Relaxed structures: Pbcn W2C(010) on P2/c InTaO4(010)

1 cell of W2C(010) on 1 of InTaO4(010), with [100] along [100]; the film is strained by +3.2% and −1.0% in the plane and −1.2% along its normal. The learned potential PET-MAD placed the film on the substrate, for up to three pairs of terminations. DFT then relaxed up to 6 Å on each side of the interface, with the rest of the substrate held and the rest of the film rigid, and the same atoms of each slab alone.

The interface (8 C, 8 In, 32 O, 8 Ta and 16 W atoms), relaxed in r2SCAN+rVV10:
72
Lattice="4.8373 0 0 0.1197 5.1607 0 0 0 48" pbc="T T F"
O 3.59 0.309 7.063
O 1.304 2.278 7.063
In 4.924 3.875 7.6
Ta 2.445 1.293 8.182
O 3.54 2.853 8.701
O 1.474 4.894 8.701
O 3.467 0.305 9.849
O 1.427 2.276 9.848
Ta 2.508 3.87 10.295
In 0.03 1.29 11.101
O 3.744 3.086 11.476
O 1.271 4.654 11.475
O 3.685 0.511 12.83
O 1.212 2.07 12.83
In 0.09 3.87 13.171
Ta 2.449 1.29 14.03
O 3.526 2.906 14.443
O 1.491 4.835 14.443
O 3.466 0.326 15.623
O 1.431 2.255 15.623
Ta 2.508 3.87 16.035
In 0.03 1.29 16.895
O 3.745 3.091 17.236
O 1.272 4.65 17.236
O 3.685 0.511 18.611
O 1.212 2.07 18.611
In 0.09 3.87 18.952
Ta 2.449 1.29 19.812
O 3.526 2.906 20.224
O 1.491 4.835 20.224
O 3.466 0.326 21.404
O 1.431 2.255 21.404
Ta 2.508 3.87 21.817
In 0.03 1.29 22.676
O 3.745 3.091 23.017
O 1.272 4.65 23.017
O 3.655 0.493 24.355
O 1.194 2.048 24.417
In 0.101 3.878 24.714
Ta 2.438 1.242 25.606
O 3.57 2.858 25.967
O 1.498 4.778 26.038
O 3.552 0.269 27.052
O 1.52 2.201 27.267
Ta 2.643 3.794 27.511
In 4.707 1.229 28.656
O 4.035 3.29 28.711
O 1.617 4.74 28.918
C 1.447 2.245 30.345
W 0.315 3.951 30.438
W 2.448 0.509 30.578
W 0.149 1.397 31.888
C 3.901 4.792 31.895
W 2.585 3.099 31.957
W 2.526 0.535 33.395
C 3.818 2.234 33.43
W 0.268 3.923 33.382
W 0.144 1.369 34.924
W 2.638 3.095 34.922
C 1.446 4.812 34.939
W 2.593 0.506 36.418
C 1.39 2.23 36.393
W 0.186 3.953 36.417
W 0.191 1.362 37.905
W 2.59 3.1 37.905
C 3.868 4.812 37.927
W 2.543 0.527 39.419
C 3.807 2.23 39.417
W 0.239 3.926 39.414
W 0.362 1.353 40.735
W 2.412 3.1 40.736
C 1.449 4.809 41.003

The slab of P2/c InTaO4(010) alone (8 In, 32 O and 8 Ta atoms), relaxed in r2SCAN+rVV10:
48
Lattice="4.8373 0 0 0.1197 5.1607 0 0 0 35.84" pbc="T T F"
O 3.59 0.309 7.059
O 1.304 2.278 7.059
In 4.924 3.875 7.596
Ta 2.445 1.293 8.178
O 3.54 2.853 8.697
O 1.474 4.894 8.697
O 3.467 0.305 9.845
O 1.427 2.276 9.844
Ta 2.508 3.87 10.291
In 0.03 1.29 11.098
O 3.744 3.086 11.472
O 1.271 4.654 11.471
O 3.685 0.511 12.826
O 1.212 2.07 12.826
In 0.09 3.87 13.167
Ta 2.449 1.29 14.027
O 3.526 2.906 14.439
O 1.491 4.835 14.439
O 3.466 0.326 15.619
O 1.431 2.255 15.619
Ta 2.508 3.87 16.031
In 0.03 1.29 16.891
O 3.745 3.091 17.232
O 1.272 4.65 17.232
O 3.685 0.511 18.608
O 1.212 2.07 18.608
In 0.09 3.87 18.948
Ta 2.449 1.29 19.808
O 3.526 2.906 20.22
O 1.491 4.835 20.22
O 3.466 0.326 21.401
O 1.431 2.255 21.401
Ta 2.508 3.87 21.813
In 0.03 1.29 22.672
O 3.745 3.091 23.013
O 1.272 4.65 23.013
O 3.683 0.508 24.371
O 1.214 2.074 24.371
In 0.09 3.871 24.741
Ta 2.448 1.291 25.555
O 3.53 2.886 26.003
O 1.487 4.856 26.003
O 3.488 0.271 27.142
O 1.41 2.31 27.143
Ta 2.51 3.87 27.667
In 0.031 1.29 28.263
O 3.65 2.891 28.789
O 1.37 4.851 28.79

The strained slab of Pbcn W2C(010) alone (8 C and 16 W atoms), relaxed in r2SCAN+rVV10:
24
Lattice="4.8373 0 0 0.1197 5.1607 0 0 0 24" pbc="T T F"
C 1.368 2.179 6.627
W 2.289 0.446 6.886
W 0.448 3.912 6.887
C 3.847 4.76 8.192
W 0.182 1.282 8.257
W 2.555 3.076 8.256
W 2.525 0.489 9.739
C 3.787 2.179 9.722
W 0.211 3.87 9.739
W 0.129 1.323 11.238
W 2.608 3.037 11.238
C 1.428 4.76 11.27
W 2.571 0.455 12.749
C 1.369 2.18 12.725
W 0.164 3.903 12.749
W 0.169 1.312 14.237
W 2.568 3.05 14.236
C 3.846 4.762 14.259
C 3.785 2.18 15.749
W 0.218 3.876 15.746
W 2.521 0.477 15.751
W 0.341 1.303 17.067
W 2.39 3.05 17.068
C 1.428 4.759 17.335

The interface (8 C, 8 In, 32 O, 8 Ta and 16 W atoms), relaxed in r2SCAN+rVV10:
72
Lattice="4.8373 0 0 0.1197 5.1607 0 0 0 48" pbc="T T F"
O 3.59 0.309 6.943
O 1.304 2.278 6.943
In 4.924 3.875 7.48
Ta 2.445 1.293 8.061
O 3.54 2.853 8.58
O 1.474 4.894 8.58
O 3.467 0.305 9.729
O 1.427 2.276 9.728
Ta 2.508 3.87 10.175
In 0.03 1.29 10.981
O 3.744 3.086 11.355
O 1.271 4.654 11.355
O 3.685 0.511 12.709
O 1.212 2.07 12.709
In 0.09 3.87 13.05
Ta 2.449 1.29 13.91
O 3.526 2.906 14.322
O 1.491 4.835 14.322
O 3.466 0.326 15.502
O 1.431 2.255 15.502
Ta 2.508 3.87 15.915
In 0.03 1.29 16.774
O 3.745 3.091 17.116
O 1.272 4.65 17.116
O 3.685 0.511 18.491
O 1.212 2.07 18.491
In 0.09 3.87 18.832
Ta 2.449 1.29 19.692
O 3.526 2.906 20.104
O 1.491 4.835 20.104
O 3.466 0.326 21.284
O 1.431 2.255 21.284
Ta 2.508 3.87 21.696
In 0.03 1.29 22.556
O 3.745 3.091 22.897
O 1.272 4.65 22.897
O 3.671 0.492 24.251
O 1.208 2.063 24.265
In 0.112 3.877 24.606
Ta 2.459 1.293 25.466
O 3.575 2.883 25.866
O 1.447 4.85 25.963
O 3.463 0.34 27
O 1.47 2.274 27.041
Ta 2.565 3.858 27.436
In 4.861 1.298 28.32
O 3.976 3.211 28.596
O 1.773 4.346 29.053
C 2.003 1.769 30.378
W 3.264 3.291 30.56
W 0.764 0.236 30.677
W 3.314 0.925 31.909
C 2.162 4.327 31.939
W 0.774 2.642 31.968
W 0.868 0.018 33.504
C 4.462 1.742 33.492
W 3.245 3.468 33.518
C 4.534 4.33 34.94
W 3.203 0.903 34.957
W 0.904 2.594 34.957
W 0.76 0.033 36.481
C 2.055 1.748 36.5
W 3.353 3.463 36.483
W 3.297 0.889 37.943
W 0.813 2.606 37.943
C 2.115 4.327 37.941
W 0.904 0.053 39.52
C 4.473 1.746 39.511
W 3.204 3.439 39.522
W 3.148 0.733 40.703
W 0.953 2.764 40.705
C 4.534 4.331 41.032

The strained slab of Pbcn W2C(010) alone (8 C and 16 W atoms), relaxed in r2SCAN+rVV10:
24
Lattice="4.8373 0 0 0.1197 5.1607 0 0 0 24" pbc="T T F"
C 2.122 1.753 6.674
W 0.807 0.22 7.005
W 3.437 3.287 7.005
W 3.408 0.865 8.188
W 0.836 2.642 8.188
C 2.182 4.334 8.191
W 0.942 0.004 9.798
C 4.54 1.754 9.75
W 3.302 3.503 9.798
W 3.284 0.92 11.249
W 0.96 2.587 11.249
C 4.6 4.334 11.235
W 0.826 0.038 12.772
C 2.121 1.754 12.791
W 3.419 3.468 12.775
W 3.363 0.895 14.235
W 0.879 2.611 14.234
C 2.181 4.333 14.232
W 0.97 0.059 15.811
C 4.539 1.752 15.802
W 3.27 3.445 15.814
W 3.214 0.738 16.995
W 1.019 2.769 16.996
C 4.599 4.337 17.324
